Relaxed structures: NiFe2Se4

The outermost plane of Se on both faces of a (001) film of NiFe2Se4 was replaced by S or Te. The film has 14 atoms in its cell. They relaxed, at the in-plane lattice that an earlier step gave it.

A (001) film of NiFe2Se4, about 10 Å thick, spin-polarized, relaxed in PBEsol:
14
Lattice="3.4729 0 0 -1.7365 6.0234 0 0 0 22.9213" pbc="T T F"
Se 1.736 3.116 6.482
Fe 1.736 1.177 7.552
Se 0 5.088 8.678
Ni 1.736 3.445 8.827
Se 0 1.635 9.014
Fe 1.736 5.645 10.441
Se 1.736 3.469 11.222
Se 1.736 0.5 11.699
Fe 0 4.347 12.48
Se 0 2.334 13.908
Ni 1.736 0.524 14.094
Se 1.736 4.904 14.243
Fe 1.736 2.792 15.369
Se 1.736 0.853 16.439

A (001) film of NiFe2Se4, about 10 Å thick, with S for the outermost Se, spin-polarized, relaxed in PBEsol:
14
Lattice="3.4729 0 0 -1.7365 6.0234 0 0 0 22.9572" pbc="T T F"
S 1.736 3.077 6.66
Fe 1.736 1.235 7.595
Se 0 5.124 8.697
Ni 1.736 3.5 8.823
Se 0 1.639 9.056
Fe 1.736 5.644 10.461
Se 1.736 3.472 11.236
Se 1.736 0.497 11.721
Fe 0 4.349 12.496
Se 0 2.33 13.901
Ni 1.736 0.469 14.134
Se 1.736 4.869 14.261
Fe 1.736 2.734 15.363
S 1.736 0.891 16.297

A (001) film of NiFe2Se4, about 10 Å thick, with Te for the outermost Se, spin-polarized, relaxed in PBEsol:
14
Lattice="3.4729 0 0 -1.7365 6.0234 0 0 0 22.9572" pbc="T T F"
Te 1.736 3.2 6.268
Fe 1.736 1.113 7.536
Se 0 5.06 8.713
Ni 1.736 3.396 8.839
Se 0 1.616 9.005
Fe 1.736 5.644 10.474
Se 1.736 3.458 11.23
Se 1.736 0.511 11.727
Fe 0 4.349 12.483
Se 0 2.353 13.953
Ni 1.736 0.573 14.118
Se 1.736 4.932 14.244
Fe 1.736 2.856 15.421
Te 1.736 0.769 16.689
